Relaxed surfaces of NiFeTi2O6 (P-1)

Miller indices refer to the conventional cell with roughly a = 10.1 Å, b = 5.1 Å, c = 5.5 Å, alpha = 90.0°, beta = 62.6°, gamma = 120.0°. A slab's termination, or an adsorbate's site, needn't be the most stable one. Unless it was free, the lattice is the bulk crystal's, which may come from another functional.

A (001) slab with CO added as an adsorbate (1 C, 8 Fe, 8 Ni, 49 O and 16 Ti atoms), relaxed in r2SCAN+U with the first 24 atoms held:
82
Lattice="-4.9789 8.783 0 -10.1306 0 0 0 0 23.5386" pbc="T T F"
Ni -7.555 1.438 6.632
Ni -2.49 1.441 6.63
Fe -10.051 5.831 6.733
Fe -4.975 5.842 6.723
O -10.821 1.402 7.121
O -5.754 1.402 7.13
O -8.414 3.041 7.075
O -3.345 3.034 7.098
O -11.029 4.241 7.087
O -5.958 4.253 7.071
O -13.237 5.817 7.085
O -8.18 5.83 7.076
O -10.902 7.485 7.133
O -5.846 7.486 7.116
O -13.505 8.694 7.106
O -8.446 8.71 7.126
Ti -10.058 2.892 7.938
Ti -5.006 2.909 7.935
Ti -12.57 7.332 7.947
Ti -7.508 7.335 7.945
Ti -10.123 0.004 8.425
Ti -5.058 0.016 8.438
Ti -12.592 4.36 8.391
Ti -7.537 4.366 8.377
O -9.199 4.242 9.225
O -4.133 4.231 9.228
O -9.36 1.505 9.271
O -4.324 1.536 9.315
O -11.638 2.997 9.309
O -6.61 2.992 9.268
O -11.895 5.9 9.314
O -6.824 5.907 9.299
O -14.117 7.419 9.294
O -9.05 7.428 9.305
O -11.707 8.63 9.325
O -6.639 8.635 9.321
Fe -5.027 5.847 10.221
Fe -10.092 5.861 10.226
Ni -7.577 1.455 10.268
Ni -2.511 1.458 10.281
Fe -10.097 2.929 10.806
Fe -5.061 2.954 10.813
Ni -12.611 7.324 10.763
Ni -7.533 7.329 10.761
O -8.471 0.147 11.724
O -3.403 0.149 11.725
O -6.063 1.358 11.741
O -0.987 1.355 11.745
O -8.293 2.878 11.719
O -3.182 2.861 11.727
O -8.541 5.786 11.718
O -3.483 5.774 11.72
O -5.923 4.523 11.753
O -10.989 4.552 11.802
O -10.827 7.285 11.765
O -5.752 7.268 11.756
Ti -5.07 0.001 12.61
Ti -7.596 4.423 12.631
Ti -2.539 4.393 12.644
Ti -5 8.76 12.616
Ti -7.605 1.443 13.078
Ti -2.539 1.466 13.093
Ti -5.037 5.85 13.091
Ti -10.144 5.888 13.089
O -6.663 0.102 13.947
O -1.603 0.085 13.931
O -9.257 1.293 13.925
O -4.209 1.339 13.906
O -6.916 2.975 13.924
O -9.157 4.537 13.932
O -4.129 4.464 13.886
O -6.708 5.729 13.922
O -9.361 7.379 13.909
O -4.292 7.35 13.914
O -1.868 2.967 13.972
O -11.785 5.745 13.95
Fe -10.125 2.943 14.292
Ni -7.553 7.334 14.376
Ni -12.621 7.357 14.401
Fe -5.133 2.868 14.573
C -5.045 3.12 16.568
O -5.018 3.291 17.686

A (001) slab with CO added as an adsorbate (1 C, 8 Fe, 8 Ni, 49 O and 16 Ti atoms), relaxed in r2SCAN+U with the first 24 atoms held:
82
Lattice="-4.9789 8.783 0 -10.1306 0 0 0 0 23.5386" pbc="T T F"
Ni -7.555 1.438 6.632
Ni -2.49 1.441 6.63
Fe -10.051 5.831 6.733
Fe -4.975 5.842 6.723
O -10.821 1.402 7.121
O -5.754 1.402 7.13
O -8.414 3.041 7.075
O -3.345 3.034 7.098
O -11.029 4.241 7.087
O -5.958 4.253 7.071
O -13.237 5.817 7.085
O -8.18 5.83 7.076
O -10.902 7.485 7.133
O -5.846 7.486 7.116
O -13.505 8.694 7.106
O -8.446 8.71 7.126
Ti -10.058 2.892 7.938
Ti -5.006 2.909 7.935
Ti -12.57 7.332 7.947
Ti -7.508 7.335 7.945
Ti -10.123 0.004 8.425
Ti -5.058 0.016 8.438
Ti -12.592 4.36 8.391
Ti -7.537 4.366 8.377
O -9.199 4.243 9.225
O -4.133 4.23 9.229
O -9.36 1.505 9.27
O -4.325 1.536 9.316
O -11.639 2.998 9.309
O -6.611 2.992 9.268
O -11.896 5.9 9.314
O -6.823 5.907 9.302
O -14.117 7.418 9.295
O -9.049 7.428 9.305
O -11.707 8.629 9.324
O -6.639 8.635 9.322
Fe -5.025 5.845 10.219
Fe -10.089 5.864 10.225
Ni -7.58 1.454 10.267
Ni -2.511 1.459 10.283
Fe -10.095 2.929 10.801
Fe -5.062 2.948 10.812
Ni -12.608 7.325 10.765
Ni -7.533 7.331 10.761
O -8.479 0.145 11.725
O -3.404 0.151 11.724
O -6.075 1.35 11.731
O -0.99 1.361 11.74
O -8.294 2.879 11.718
O -3.181 2.871 11.724
O -8.53 5.785 11.72
O -3.482 5.776 11.724
O -5.912 4.514 11.766
O -10.981 4.554 11.797
O -10.821 7.282 11.765
O -5.753 7.269 11.763
Ti -5.069 0.015 12.616
Ti -0.032 0.003 12.618
Ti -7.597 4.414 12.631
Ti -2.519 4.395 12.636
Ti -7.6 1.432 13.078
Ti -2.571 1.472 13.102
Ti -10.132 5.903 13.087
Ti -5.042 5.882 13.078
O -6.67 0.088 13.944
O -1.614 0.092 13.931
O -9.264 1.294 13.92
O -4.237 1.363 13.87
O -6.917 2.952 13.926
O -9.149 4.54 13.929
O -4.104 4.492 13.914
O -11.773 5.745 13.947
O -6.699 5.725 13.926
O -9.353 7.387 13.912
O -4.298 7.357 13.92
O -1.868 2.973 13.966
Fe -10.125 2.948 14.284
Ni -12.625 7.345 14.401
Ni -7.545 7.332 14.382
Fe -5.125 3.017 14.563
C -5.013 2.853 16.566
O -4.931 2.763 17.69

A (001) slab with CO added as an adsorbate (1 C, 8 Fe, 8 Ni, 49 O and 16 Ti atoms), relaxed in r2SCAN+U with the first 24 atoms held:
82
Lattice="-4.9789 8.783 0 -10.1306 0 0 0 0 23.5386" pbc="T T F"
Ni -7.555 1.438 6.632
Ni -2.49 1.441 6.63
Fe -10.051 5.831 6.733
Fe -4.975 5.842 6.723
O -10.821 1.402 7.121
O -5.754 1.402 7.13
O -8.414 3.041 7.075
O -3.345 3.034 7.098
O -11.029 4.241 7.087
O -5.958 4.253 7.071
O -13.237 5.817 7.085
O -8.18 5.83 7.076
O -10.902 7.485 7.133
O -5.846 7.486 7.116
O -13.505 8.694 7.106
O -8.446 8.71 7.126
Ti -10.058 2.892 7.938
Ti -5.006 2.909 7.935
Ti -12.57 7.332 7.947
Ti -7.508 7.335 7.945
Ti -10.123 0.004 8.425
Ti -5.058 0.016 8.438
Ti -12.592 4.36 8.391
Ti -7.537 4.366 8.377
O -9.199 4.242 9.223
O -4.133 4.23 9.228
O -9.36 1.506 9.269
O -4.325 1.535 9.316
O -11.641 2.997 9.311
O -6.611 2.993 9.269
O -11.894 5.9 9.313
O -6.823 5.906 9.302
O -14.118 7.418 9.293
O -9.048 7.429 9.304
O -11.707 8.63 9.325
O -6.639 8.635 9.322
Fe -5.027 5.843 10.218
Fe -10.086 5.86 10.219
Ni -7.578 1.458 10.268
Ni -2.516 1.457 10.287
Fe -10.096 2.925 10.801
Fe -5.063 2.952 10.81
Ni -12.611 7.322 10.763
Ni -7.534 7.329 10.762
O -3.406 0.142 11.732
O -8.48 0.156 11.704
O -6.061 1.358 11.748
O -0.993 1.356 11.744
O -8.294 2.88 11.714
O -3.199 2.856 11.746
O -8.535 5.782 11.718
O -3.488 5.763 11.71
O -10.816 7.277 11.749
O -10.99 4.542 11.795
O -5.913 4.514 11.776
O -5.748 7.269 11.757
Ti -7.603 4.417 12.639
Ti -2.525 4.398 12.642
Ti -10.066 8.774 12.617
Ti -4.992 8.775 12.608
Ti -7.608 1.433 13.081
Ti -2.546 1.445 13.102
Ti -10.153 5.889 13.078
Ti -5.038 5.888 13.081
O -6.689 0.07 13.906
O -1.598 0.072 13.931
O -9.269 1.287 13.923
O -4.207 1.292 13.936
O -6.952 2.962 13.943
O -9.16 4.539 13.93
O -4.095 4.529 13.944
O -11.785 5.747 13.923
O -6.702 5.738 13.918
O -9.38 7.367 13.931
O -4.252 7.362 13.892
O -1.87 2.959 13.964
Fe -10.127 2.944 14.286
Fe -5.084 2.943 14.285
Ni -7.567 7.332 14.378
Ni -12.644 7.335 14.614
C -11.493 7.37 16.195
O -10.729 7.408 17.02

A (001) slab with CO added as an adsorbate (1 C, 8 Fe, 8 Ni, 49 O and 16 Ti atoms), relaxed in r2SCAN+U with the first 24 atoms held:
82
Lattice="-4.9789 8.783 0 -10.1306 0 0 0 0 23.5386" pbc="T T F"
Ni -7.555 1.438 6.632
Ni -2.49 1.441 6.63
Fe -10.051 5.831 6.733
Fe -4.975 5.842 6.723
O -10.821 1.402 7.121
O -5.754 1.402 7.13
O -8.414 3.041 7.075
O -3.345 3.034 7.098
O -11.029 4.241 7.087
O -5.958 4.253 7.071
O -13.237 5.817 7.085
O -8.18 5.83 7.076
O -10.902 7.485 7.133
O -5.846 7.486 7.116
O -13.505 8.694 7.106
O -8.446 8.71 7.126
Ti -10.058 2.892 7.938
Ti -5.006 2.909 7.935
Ti -12.57 7.332 7.947
Ti -7.508 7.335 7.945
Ti -10.123 0.004 8.425
Ti -5.058 0.016 8.438
Ti -12.592 4.36 8.391
Ti -7.537 4.366 8.377
O -9.199 4.243 9.225
O -4.133 4.231 9.228
O -9.36 1.505 9.27
O -4.325 1.536 9.316
O -11.639 2.997 9.308
O -6.612 2.992 9.267
O -11.896 5.9 9.314
O -6.822 5.906 9.302
O -14.117 7.419 9.295
O -9.049 7.428 9.305
O -11.707 8.629 9.324
O -6.639 8.635 9.321
Fe -5.025 5.845 10.218
Fe -10.089 5.864 10.225
Ni -7.58 1.454 10.268
Ni -2.511 1.46 10.282
Fe -10.095 2.928 10.802
Fe -5.063 2.949 10.812
Ni -12.607 7.325 10.765
Ni -7.532 7.33 10.76
O -8.48 0.145 11.724
O -3.403 0.15 11.721
O -6.075 1.351 11.732
O -0.99 1.362 11.739
O -8.292 2.88 11.719
O -3.183 2.871 11.725
O -8.53 5.785 11.72
O -3.482 5.776 11.723
O -5.912 4.514 11.767
O -10.982 4.552 11.798
O -10.821 7.281 11.766
O -5.753 7.269 11.763
Ti -5.066 0.016 12.617
Ti -0.03 0.005 12.617
Ti -7.597 4.415 12.632
Ti -2.52 4.395 12.635
Ti -7.599 1.435 13.08
Ti -2.573 1.47 13.102
Ti -10.132 5.903 13.087
Ti -5.043 5.884 13.077
O -6.67 0.088 13.945
O -1.614 0.092 13.931
O -9.264 1.296 13.919
O -4.24 1.361 13.87
O -6.914 2.953 13.928
O -9.15 4.538 13.929
O -4.105 4.496 13.917
O -11.773 5.745 13.947
O -6.698 5.725 13.926
O -9.352 7.385 13.912
O -4.298 7.359 13.919
O -1.873 2.972 13.968
Fe -10.13 2.949 14.282
Ni -12.625 7.345 14.399
Ni -7.544 7.333 14.381
Fe -5.122 3.024 14.566
C -4.977 2.812 16.564
O -4.889 2.68 17.684

A (001) slab with H2O added as an adsorbate (8 Fe, 2 H, 8 Ni, 49 O and 16 Ti atoms), relaxed in r2SCAN+U with the first 24 atoms held:
83
Lattice="-4.9789 8.783 0 -10.1306 0 0 0 0 23.5386" pbc="T T F"
Ni -7.555 1.438 6.632
Ni -2.49 1.441 6.63
Fe -10.051 5.831 6.733
Fe -4.975 5.842 6.723
O -10.821 1.402 7.121
O -5.754 1.402 7.13
O -8.414 3.041 7.075
O -3.345 3.034 7.098
O -11.029 4.241 7.087
O -5.958 4.253 7.071
O -13.237 5.817 7.085
O -8.18 5.83 7.076
O -10.902 7.485 7.133
O -5.846 7.486 7.116
O -13.505 8.694 7.106
O -8.446 8.71 7.126
Ti -10.058 2.892 7.938
Ti -5.006 2.909 7.935
Ti -12.57 7.332 7.947
Ti -7.508 7.335 7.945
Ti -10.123 0.004 8.425
Ti -5.058 0.016 8.438
Ti -12.592 4.36 8.391
Ti -7.537 4.366 8.377
O -9.199 4.239 9.223
O -4.132 4.231 9.229
O -9.358 1.505 9.271
O -4.325 1.536 9.314
O -11.641 2.997 9.31
O -6.611 2.993 9.27
O -11.894 5.901 9.312
O -6.822 5.906 9.302
O -14.118 7.418 9.292
O -9.049 7.429 9.304
O -11.707 8.631 9.325
O -6.64 8.635 9.322
Fe -5.025 5.843 10.223
Fe -10.091 5.854 10.217
Ni -7.574 1.455 10.276
Ni -2.518 1.46 10.278
Fe -10.088 2.927 10.801
Fe -5.068 2.951 10.811
Ni -12.616 7.321 10.76
Ni -7.536 7.325 10.763
O -8.467 0.148 11.72
O -3.41 0.155 11.718
O -0.99 1.358 11.738
O -8.288 2.872 11.721
O -8.546 5.764 11.701
O -3.485 5.769 11.719
O -5.743 7.267 11.746
O -6.051 1.357 11.763
O -3.21 2.855 11.751
O -10.997 4.534 11.793
O -5.916 4.516 11.777
O -10.831 7.275 11.751
Ti -7.601 4.421 12.643
Ti -2.531 4.399 12.639
Ti -10.052 8.748 12.61
Ti -4.996 8.765 12.614
Ti -7.601 1.437 13.088
Ti -2.518 1.434 13.079
Ti -10.131 5.88 13.08
Ti -5.064 5.887 13.092
O -6.664 0.08 13.943
O -1.592 0.068 13.9
O -9.264 1.291 13.922
O -6.94 2.963 13.944
O -9.155 4.531 13.935
O -4.103 4.528 13.942
O -11.777 5.733 13.939
O -6.724 5.759 13.906
O -9.349 7.356 13.863
O -4.29 7.363 13.914
O -4.179 1.26 14.002
O -1.874 2.949 13.968
Fe -10.131 2.941 14.286
Fe -5.069 2.93 14.27
Ni -12.618 7.335 14.404
Ni -7.563 7.331 14.589
H -3.832 0.333 15.452
O -8.305 8.536 16.081
H -2.621 0.324 16.408

A (001) slab (8 Fe, 8 Ni, 48 O and 16 Ti atoms), relaxed in r2SCAN+U with the first 24 atoms held:
80
Lattice="-4.9789 8.783 0 -10.1306 0 0 0 0 23.5386" pbc="T T F"
Ni -7.555 1.438 6.632
Ni -2.49 1.441 6.63
Fe -10.051 5.831 6.733
Fe -4.975 5.842 6.723
O -10.821 1.402 7.121
O -5.754 1.402 7.13
O -8.414 3.041 7.075
O -3.345 3.034 7.098
O -11.029 4.241 7.087
O -5.958 4.253 7.071
O -13.237 5.817 7.085
O -8.18 5.83 7.076
O -10.902 7.485 7.133
O -5.846 7.486 7.116
O -13.505 8.694 7.106
O -8.446 8.71 7.126
Ti -10.058 2.892 7.938
Ti -5.006 2.909 7.935
Ti -12.57 7.332 7.947
Ti -7.508 7.335 7.945
Ti -10.123 0.004 8.425
Ti -5.058 0.016 8.438
Ti -12.592 4.36 8.391
Ti -7.537 4.366 8.377
O -9.199 4.243 9.223
O -4.132 4.231 9.227
O -9.361 1.505 9.271
O -4.325 1.535 9.316
O -11.641 2.997 9.31
O -6.612 2.993 9.269
O -11.895 5.901 9.315
O -6.823 5.906 9.303
O -14.118 7.418 9.293
O -9.049 7.428 9.304
O -11.708 8.63 9.323
O -6.639 8.634 9.321
Fe -5.026 5.844 10.222
Fe -10.09 5.859 10.221
Ni -7.578 1.454 10.27
Ni -2.515 1.457 10.282
Fe -10.097 2.929 10.803
Fe -5.064 2.951 10.811
Ni -12.612 7.321 10.763
Ni -7.535 7.326 10.76
O -8.475 0.145 11.718
O -3.405 0.145 11.722
O -6.065 1.354 11.747
O -0.993 1.356 11.742
O -8.294 2.873 11.713
O -3.195 2.862 11.739
O -8.539 5.778 11.715
O -3.486 5.772 11.721
O -10.991 4.546 11.795
O -5.914 4.512 11.773
O -10.824 7.277 11.76
O -5.753 7.268 11.758
Ti -7.604 4.411 12.634
Ti -2.526 4.398 12.64
Ti -10.053 8.776 12.612
Ti -4.997 8.774 12.611
Ti -7.606 1.437 13.089
Ti -2.542 1.453 13.099
Ti -10.136 5.886 13.084
Ti -5.048 5.884 13.09
O -6.671 0.082 13.936
O -1.601 0.077 13.928
O -9.269 1.292 13.917
O -4.205 1.295 13.924
O -6.947 2.963 13.941
O -9.157 4.532 13.928
O -4.097 4.527 13.942
O -11.777 5.74 13.942
O -6.711 5.732 13.917
O -9.361 7.367 13.908
O -4.292 7.365 13.912
O -1.869 2.963 13.963
Fe -10.13 2.943 14.306
Fe -5.079 2.941 14.303
Ni -12.623 7.34 14.41
Ni -7.558 7.333 14.389
